Relaxed structures: P-6m2 MoC(10-11) on R3m MoS2(0001)

4 cells of MoC(10-11) on 5 of MoS2(0001), with [01-1-1] along [10-10]; the film is strained by +4.3% and −4.8% in the plane and +0.3% along its normal. The learned potential PET-MAD placed the film on the substrate, for up to three pairs of terminations. DFT then relaxed up to 6 Å on each side of the interface, with the rest of the substrate held and the rest of the film rigid, and the same atoms of each slab alone.

The interface (28 C, 48 Mo and 40 S atoms), relaxed in r2SCAN+rVV10:
116
Lattice="0 5.5037 0 -7.9439 -2.7519 0 0 0 50.4" pbc="T T F"
S -6.357 -1.825 7.467
S -4.768 0.927 7.467
S -1.591 0.926 7.467
S -3.18 3.678 7.467
S -0.002 3.678 7.467
Mo -6.358 0.008 9.021
Mo -3.18 0.008 9.021
Mo -0.003 0.009 9.021
Mo -4.769 2.76 9.021
Mo -1.591 2.76 9.021
S -6.357 -1.824 10.575
S -4.768 0.927 10.575
S -1.591 0.928 10.575
S -3.179 3.679 10.575
S -0.002 3.679 10.575
S -6.355 0 13.61
S -3.178 0 13.61
S 0 0 13.61
S -4.766 2.752 13.61
S -1.589 2.752 13.61
Mo -4.766 -0.917 15.164
Mo -6.355 1.835 15.164
Mo -3.178 1.835 15.164
Mo 0 1.835 15.164
Mo -1.589 4.586 15.164
S -6.355 0 16.72
S -3.178 0 16.72
S 0 0 16.72
S -4.766 2.752 16.72
S -1.589 2.752 16.72
S -4.766 -0.917 19.813
S -6.355 1.835 19.813
S -3.178 1.835 19.813
S 0 1.835 19.813
S -1.589 4.586 19.813
Mo -6.355 -1.835 21.367
Mo -4.766 0.917 21.367
Mo -1.589 0.917 21.367
Mo -3.178 3.669 21.367
Mo 0 3.669 21.367
S -4.766 -0.917 22.922
S -6.355 1.835 22.922
S -3.178 1.835 22.922
S 0 1.835 22.922
S -1.589 4.586 22.922
S -6.297 -1.846 25.987
S -7.875 0.888 26.005
S -4.695 0.877 25.957
S -1.519 0.862 25.981
S -3.1 3.611 25.957
Mo -3.115 -0.06 27.516
Mo -6.269 -0.011 27.539
Mo -7.88 2.731 27.548
Mo -4.699 2.715 27.503
Mo -1.53 2.685 27.537
S -6.26 -1.833 29.124
S -1.553 0.832 29.113
S -7.892 0.886 29.126
S -4.644 0.914 29.087
S -3.117 3.573 29.072
Mo -4.003 2.46 31.542
Mo -6.023 -1.034 31.559
Mo -1.993 0.415 31.556
Mo -0.041 3.804 31.563
C -7.749 -2.367 31.87
C -3.769 -0.983 31.866
C -5.794 1.044 31.883
C -1.764 2.47 31.857
Mo -4.378 0.341 33.37
Mo -0.397 1.714 33.394
Mo -6.363 2.397 33.386
Mo -2.385 3.785 33.377
C -6.062 -1.013 33.687
C -2.084 0.363 33.693
C -4.074 2.429 33.655
C -0.104 3.802 33.711
Mo -6.686 0.305 35.278
Mo -2.715 1.681 35.27
Mo -4.699 3.745 35.267
Mo -0.73 5.122 35.278
C -4.426 0.322 35.57
C -0.454 1.699 35.579
C -6.412 2.386 35.576
C -2.443 3.762 35.57
Mo -7.034 -1.79 37.151
Mo -3.062 -0.414 37.151
Mo -5.048 1.65 37.151
Mo -1.076 3.026 37.151
C -6.752 0.287 37.466
C -2.78 1.663 37.466
C -4.766 3.727 37.466
C -0.794 5.103 37.466
Mo -5.384 -0.462 39.025
Mo -1.412 0.914 39.025
Mo -7.37 1.601 39.025
Mo -3.398 2.977 39.025
C -7.102 -1.833 39.333
C -3.13 -0.457 39.333
C -5.116 1.606 39.333
C -1.144 2.982 39.333
Mo -7.711 -0.507 40.917
Mo -3.739 0.869 40.917
Mo -5.725 2.932 40.917
Mo -1.752 4.308 40.917
C -5.426 -0.498 41.198
C -1.454 0.877 41.198
C -7.412 1.565 41.198
C -3.44 2.941 41.198
Mo -4.013 -1.237 42.762
Mo -0.041 0.139 42.762
Mo -5.998 0.827 42.762
Mo -2.027 2.203 42.762
C -7.799 -0.568 43.009
C -3.827 0.808 43.009
C -5.813 2.872 43.009
C -1.841 4.248 43.009

The strained slab of P-6m2 MoC(10-11) alone (28 C and 28 Mo atoms), relaxed in r2SCAN+rVV10:
56
Lattice="0 5.5037 0 -7.9439 -2.7519 0 0 0 25.6" pbc="T T F"
Mo -5.91 -1.062 7.077
Mo -1.938 0.314 7.077
Mo -7.896 1.001 7.077
Mo -3.924 2.377 7.077
C -7.653 -2.432 7.286
C -3.681 -1.057 7.286
C -5.667 1.007 7.286
C -1.695 2.383 7.286
Mo -4.282 0.267 8.87
Mo -0.31 1.643 8.87
Mo -6.268 2.331 8.87
Mo -2.296 3.707 8.87
C -5.983 -1.085 9.147
C -2.011 0.291 9.147
C -3.997 2.355 9.147
C -0.025 3.731 9.147
Mo -6.591 0.231 10.749
Mo -2.619 1.607 10.749
Mo -4.605 3.671 10.749
Mo -0.633 5.047 10.75
C -4.336 0.248 11.053
C -0.364 1.624 11.053
C -6.322 2.312 11.053
C -2.35 3.687 11.053
Mo -6.94 -1.864 12.63
Mo -2.968 -0.488 12.63
Mo -4.954 1.576 12.63
Mo -0.982 2.952 12.63
C -6.658 0.213 12.945
C -2.686 1.589 12.945
C -4.672 3.653 12.945
C -0.7 5.029 12.945
Mo -5.29 -0.536 14.504
Mo -1.318 0.84 14.504
Mo -7.276 1.528 14.504
Mo -3.304 2.903 14.504
C -7.008 -1.907 14.811
C -3.036 -0.531 14.811
C -5.022 1.532 14.811
C -1.05 2.908 14.811
Mo -7.617 -0.581 16.396
Mo -3.645 0.794 16.396
Mo -5.63 2.858 16.396
Mo -1.659 4.234 16.396
C -5.332 -0.572 16.677
C -1.36 0.803 16.677
C -7.318 1.491 16.677
C -3.346 2.867 16.677
Mo -7.89 -2.687 18.241
Mo -3.918 -1.311 18.241
Mo -5.904 0.753 18.241
Mo -1.933 2.129 18.241
C -7.705 -0.642 18.488
C -3.733 0.734 18.488
C -5.719 2.798 18.488
C -1.747 4.174 18.488
